Relaxed structures: P-3m1 MgBr2(0001) on Immm K2PtS2(011)

8 cells of MgBr2(0001) on 5 of K2PtS2(011), with [11-20] along [31-1]; the film is strained by +4.5% and −0.4% in the plane and −1.1% along its normal. The learned potential PET-MAD placed the film on the substrate, for up to three pairs of terminations. DFT then relaxed up to 6 Å on each side of the interface, with the rest of the substrate held and the rest of the film rigid, and the same atoms of each slab alone.

The interface (48 Br, 40 K, 24 Mg, 20 Pt and 40 S atoms), relaxed in r2SCAN+rVV10:
172
Lattice="-5.4152 -5.8401 0 7.2203 -11.6803 0 0 0 51.84" pbc="T T F"
K 1.804 -16.232 6.748
K -0.001 -10.392 6.748
K 3.609 -10.392 6.748
K -1.806 -4.552 6.748
K 1.804 -4.552 6.748
S -0.004 -13.662 7.114
S 3.606 -13.662 7.114
S -1.809 -7.822 7.114
S 1.802 -7.822 7.114
S -0.004 -1.982 7.114
Pt 1.8 -12.78 8.359
Pt 5.41 -12.78 8.359
Pt -3.615 -6.94 8.359
Pt -0.005 -6.94 8.359
Pt 3.605 -6.94 8.359
S -0.004 -11.848 9.584
S 3.606 -11.848 9.584
S -1.809 -6.007 9.584
S 1.801 -6.007 9.584
S -0.004 -0.167 9.584
K 3.609 -15.044 10.117
K -1.806 -9.204 10.117
K 1.804 -9.204 10.117
K 5.414 -9.204 10.117
K -0.001 -3.364 10.117
K 1.805 -12.087 12.236
K 5.415 -12.087 12.236
K -3.61 -6.247 12.236
K 0 -6.247 12.236
K 3.61 -6.247 12.236
S 1.805 -15.296 12.742
S 0 -9.456 12.742
S 3.61 -9.456 12.742
S -1.805 -3.616 12.742
S 1.805 -3.615 12.742
Pt 0 -14.368 13.966
Pt 3.61 -14.368 13.966
Pt -1.805 -8.528 13.966
Pt 1.805 -8.528 13.966
Pt 0 -2.688 13.966
S 1.805 -13.44 15.189
S 5.415 -13.44 15.189
S -3.61 -7.6 15.189
S 0 -7.6 15.189
S 3.61 -7.6 15.189
K 1.805 -16.649 15.695
K 0 -10.809 15.695
K 3.61 -10.809 15.695
K -1.805 -4.969 15.695
K 1.805 -4.969 15.695
K 0 -13.663 17.86
K 3.61 -13.663 17.86
K -1.805 -7.823 17.86
K 1.805 -7.823 17.86
K 0 -1.983 17.86
S -1.805 -11.032 18.366
S 1.805 -11.032 18.366
S 5.415 -11.032 18.366
S -3.61 -5.192 18.366
S 0 -5.192 18.366
Pt 1.805 -15.944 19.589
Pt 0 -10.104 19.589
Pt 3.61 -10.104 19.589
Pt -1.805 -4.264 19.589
Pt 1.805 -4.264 19.589
S 3.61 -15.017 20.813
S -1.805 -9.176 20.813
S 1.805 -9.176 20.813
S 5.415 -9.176 20.813
S 0 -3.336 20.813
K 1.805 -12.385 21.319
K 5.415 -12.385 21.319
K -3.61 -6.545 21.319
K 0 -6.545 21.319
K 3.61 -6.545 21.319
K 1.801 -15.266 23.463
K -0.005 -9.427 23.468
K 3.604 -9.423 23.468
K -1.807 -3.593 23.458
K 1.803 -3.594 23.461
S -0.005 -12.609 23.979
S 3.602 -12.597 23.981
S -1.82 -6.778 23.976
S 1.796 -6.783 23.977
S -0.014 -0.922 23.978
Pt 1.793 -11.676 25.225
Pt 5.407 -11.675 25.228
Pt -0.01 -5.853 25.21
Pt -3.618 -5.845 25.219
Pt 3.598 -5.847 25.213
S 1.802 -16.639 26.48
S -0.024 -10.795 26.468
S 3.595 -10.792 26.48
S -1.81 -4.968 26.47
S 1.786 -4.966 26.462
K 0.022 -14.06 26.791
K 3.639 -14.064 26.76
K -1.805 -8.204 26.817
K 1.808 -8.209 26.83
K 0.017 -2.372 26.77
Br 3.941 -7.745 29.845
Br 0.114 -7.031 29.829
Br -3.719 -6.306 29.843
Br 2.35 -14.305 29.857
Br 5.096 -11.398 29.869
Br 1.279 -10.648 29.872
Br -2.565 -9.914 29.861
Br -1.019 -3.348 29.857
Mg 2.926 -12.1 31.333
Mg -0.898 -11.372 31.308
Mg 0.663 -4.823 31.294
Mg -3.201 -4.117 31.319
Mg -0.483 -1.163 31.348
Mg 5.584 -9.233 31.357
Mg 1.746 -8.495 31.367
Mg -2.082 -7.75 31.357
Br 1.866 -16.501 32.815
Br 4.542 -13.607 32.803
Br 0.715 -12.865 32.789
Br 3.435 -9.928 32.839
Br -0.412 -9.206 32.833
Br 2.306 -6.284 32.772
Br -1.52 -5.554 32.78
Br 1.159 -2.652 32.816
Br 2.414 -14.335 36.035
Br 5.121 -11.415 36.035
Br 1.286 -10.685 36.035
Br -2.55 -9.955 36.035
Br 3.993 -7.765 36.035
Br 0.158 -7.035 36.035
Br -3.678 -6.305 36.035
Br -0.971 -3.385 36.035
Mg 2.938 -12.147 37.507
Mg -0.897 -11.417 37.507
Mg 5.646 -9.227 37.507
Mg 1.81 -8.497 37.507
Mg -2.026 -7.767 37.507
Mg 0.682 -4.846 37.507
Mg -3.154 -4.116 37.507
Mg -0.446 -1.196 37.507
Br 1.883 -16.529 38.978
Br 4.591 -13.609 38.978
Br 0.755 -12.879 38.978
Br 3.462 -9.959 38.978
Br -0.373 -9.229 38.978
Br 2.334 -6.308 38.978
Br -1.502 -5.578 38.978
Br 1.206 -2.658 38.978
Br 2.45 -14.344 42.197
Br 5.158 -11.424 42.197
Br 1.322 -10.694 42.197
Br -2.514 -9.964 42.197
Br 4.029 -7.774 42.197
Br 0.194 -7.044 42.197
Br -3.642 -6.314 42.197
Br -0.934 -3.394 42.197
Mg 2.981 -12.158 43.665
Mg -0.855 -11.428 43.665
Mg 5.689 -9.238 43.665
Mg 1.853 -8.508 43.665
Mg -1.983 -7.778 43.665
Mg 0.725 -4.857 43.665
Mg -3.111 -4.127 43.665
Mg -0.403 -1.207 43.665
Br 1.925 -16.541 45.141
Br 4.633 -13.621 45.141
Br 0.797 -12.891 45.141
Br 3.505 -9.97 45.141
Br -0.331 -9.241 45.141
Br 2.377 -6.32 45.141
Br -1.459 -5.59 45.141
Br 1.248 -2.67 45.141

The strained slab of P-3m1 MgBr2(0001) alone (48 Br and 24 Mg atoms), relaxed in r2SCAN+rVV10:
72
Lattice="-5.4152 -5.8401 0 7.2203 -11.6803 0 0 0 28.8" pbc="T T F"
Br 2.348 -14.319 6.762
Br 5.055 -11.399 6.761
Br 1.221 -10.668 6.762
Br -2.615 -9.936 6.762
Br 3.928 -7.748 6.76
Br 0.093 -7.017 6.76
Br -3.744 -6.288 6.762
Br -1.036 -3.369 6.76
Mg 2.871 -12.131 8.24
Mg -0.963 -11.4 8.239
Mg 5.578 -9.212 8.24
Mg 1.745 -8.479 8.239
Mg -2.09 -7.749 8.239
Mg 0.617 -4.829 8.241
Mg -3.219 -4.1 8.24
Mg -0.512 -1.181 8.239
Br 1.825 -16.516 9.707
Br 4.531 -13.595 9.709
Br 0.696 -12.865 9.709
Br 3.401 -9.945 9.709
Br -0.432 -9.215 9.708
Br 2.276 -6.294 9.709
Br -1.559 -5.564 9.71
Br 1.149 -2.644 9.709
Br 2.403 -14.337 12.935
Br 5.111 -11.417 12.935
Br 1.275 -10.687 12.935
Br -2.561 -9.957 12.935
Br 3.983 -7.766 12.935
Br 0.147 -7.037 12.935
Br -3.689 -6.306 12.935
Br -0.981 -3.386 12.935
Mg 2.928 -12.148 14.407
Mg -0.908 -11.418 14.407
Mg 5.635 -9.228 14.407
Mg 1.8 -8.498 14.407
Mg -2.036 -7.768 14.407
Mg 0.671 -4.848 14.407
Mg -3.164 -4.118 14.407
Mg -0.457 -1.198 14.407
Br 1.872 -16.53 15.878
Br 4.58 -13.61 15.878
Br 0.744 -12.88 15.878
Br 3.452 -9.96 15.878
Br -0.384 -9.23 15.878
Br 2.324 -6.31 15.878
Br -1.512 -5.58 15.878
Br 1.195 -2.66 15.878
Br 2.439 -14.346 19.097
Br 5.147 -11.426 19.097
Br 1.311 -10.696 19.097
Br -2.525 -9.966 19.097
Br 4.019 -7.776 19.097
Br 0.183 -7.045 19.097
Br -3.653 -6.315 19.097
Br -0.945 -3.395 19.097
Mg 2.97 -12.159 20.565
Mg -0.865 -11.429 20.565
Mg 5.678 -9.239 20.565
Mg 1.842 -8.509 20.565
Mg -1.993 -7.779 20.565
Mg 0.714 -4.859 20.565
Mg -3.122 -4.129 20.565
Mg -0.414 -1.209 20.565
Br 1.915 -16.542 22.04
Br 4.622 -13.622 22.04
Br 0.787 -12.892 22.04
Br 3.494 -9.972 22.04
Br -0.342 -9.242 22.04
Br 2.366 -6.322 22.04
Br -1.47 -5.592 22.04
Br 1.238 -2.672 22.04
